Relaxed structures from a DFT study of these cases:
- tricarbonyl(1,3-cyclohexadiene)ruthenium adsorbed on bare TiN(100)
- the reaction Ru(chd)(CO)3 → Ru(chd)(CO)2* + CO* (Ru(chd)(CO)3 = tricarbonyl(1,3-cyclohexadiene)ruthenium) on bare TiN(100)
- the reaction Ru(chd)(CO)3 → RuC9H8O3* (in which its C bonds to the surface's N; Ru(chd)(CO)3 = tricarbonyl(1,3-cyclohexadiene)ruthenium) on bare TiN(100)
- the reaction Ru(chd)(CO)3 → C9H7O3Ru* + H* (by C-H scission, on the surface's metal atoms; Ru(chd)(CO)3 = tricarbonyl(1,3-cyclohexadiene)ruthenium) on bare TiN(100)
- the reaction Ru(chd)(CO)3 → C9H7O3Ru* + H* (by C-H scission, with the H going to the surface's N; Ru(chd)(CO)3 = tricarbonyl(1,3-cyclohexadiene)ruthenium) on bare TiN(100)

They can include metastable forms and reference structures, such as a clean host or a free molecule. Learned potentials proposed many of the starting structures, and made any amorphous part.

A slab (C9H8N52O3RuTi52), relaxed in r2SCAN+rVV10 with the first 52 atoms held:
125
Lattice="10.77 0 0 0 10.77 0 0 0 27.5" pbc="T T F"
N 0 0 6
Ti 2.071 0.414 6
N 4.142 0.828 6
Ti 6.214 1.243 6
N 8.285 1.657 6
Ti 10.356 2.071 6
N 1.657 2.485 6
Ti 3.728 2.9 6
N 5.799 3.314 6
Ti 7.87 3.728 6
N 9.942 4.142 6
Ti 1.243 4.557 6
N 3.314 4.971 6
Ti 5.385 5.385 6
N 7.456 5.799 6
Ti 9.527 6.214 6
N 0.828 6.628 6
Ti 2.9 7.042 6
N 4.971 7.456 6
Ti 7.042 7.87 6
N 9.113 8.285 6
Ti 0.414 8.699 6
N 2.485 9.113 6
Ti 4.557 9.527 6
N 6.628 9.942 6
Ti 8.699 10.356 6
Ti 0 0 8.112
N 2.071 0.414 8.112
Ti 4.142 0.828 8.112
N 6.214 1.243 8.112
Ti 8.285 1.657 8.112
N 10.356 2.071 8.112
Ti 1.657 2.485 8.112
N 3.728 2.9 8.112
Ti 5.799 3.314 8.112
N 7.87 3.728 8.112
Ti 9.942 4.142 8.112
N 1.243 4.557 8.112
Ti 3.314 4.971 8.112
N 5.385 5.385 8.112
Ti 7.456 5.799 8.112
N 9.527 6.214 8.112
Ti 0.828 6.628 8.112
N 2.9 7.042 8.112
Ti 4.971 7.456 8.112
N 7.042 7.87 8.112
Ti 9.113 8.285 8.112
N 0.414 8.699 8.112
Ti 2.485 9.113 8.112
N 4.557 9.527 8.112
Ti 6.628 9.942 8.112
N 8.699 10.356 8.112
Ti 2.071 0.416 10.207
N 4.145 0.829 10.238
Ti 6.225 1.226 10.232
N 8.285 1.658 10.241
Ti 10.356 2.047 10.23
N 1.659 2.488 10.236
Ti 3.731 2.907 10.214
N 5.798 3.314 10.239
Ti 7.867 3.717 10.225
N 9.941 4.141 10.237
Ti 1.246 4.559 10.215
N 3.314 4.974 10.236
Ti 5.378 5.4 10.226
N 7.453 5.797 10.234
Ti 9.523 6.223 10.231
N 0.828 6.634 10.238
Ti 2.909 7.042 10.219
N 4.969 7.456 10.243
Ti 7.033 7.885 10.224
N 9.108 8.281 10.244
Ti 0.401 8.717 10.231
N 2.49 9.113 10.237
Ti 4.582 9.52 10.237
N 6.633 9.941 10.254
Ti 8.691 10.352 10.268
N 0.001 10.769 10.275
Ti 4.125 0.847 12.229
Ti 8.252 1.771 12.246
Ti 1.66 2.52 12.229
Ti 5.774 3.317 12.237
Ti 9.954 4.164 12.231
Ti 3.315 4.975 12.235
Ti 7.441 5.766 12.227
Ti 0.845 6.625 12.229
Ti 2.514 9.093 12.23
Ti 0.162 0.029 12.348
Ti 4.966 7.439 12.302
N 7.054 7.839 12.295
Ti 9.107 8.161 12.259
Ti 6.514 9.922 12.317
N 2.088 0.427 12.403
N 6.207 1.248 12.365
N 10.355 2.088 12.351
N 3.727 2.91 12.38
N 7.866 3.729 12.395
N 1.247 4.56 12.386
N 5.381 5.377 12.386
N 9.53 6.205 12.4
N 2.891 7.038 12.38
N 0.415 8.689 12.359
N 4.521 9.536 12.361
N 8.658 10.352 12.476
C 8.884 10.366 13.849
O 10.094 10.66 14.205
O 5.241 7.862 14.572
C 6.048 8.729 14.639
H 9.453 7.642 14.974
Ru 7.444 9.77 15.288
C 6.656 0.729 15.402
O 6.142 1.757 15.51
H 7.385 6.32 15.545
C 8.725 7.985 15.711
C 7.889 6.889 16.334
H 10.094 9.597 16.355
C 9.144 9.103 16.506
H 8.543 6.176 16.85
H 5.849 7.138 17.05
C 6.854 7.476 17.309
C 6.892 8.991 17.312
C 8.161 9.649 17.36
H 6.069 9.477 17.825
H 8.344 10.56 17.917
H 7.047 7.118 18.327
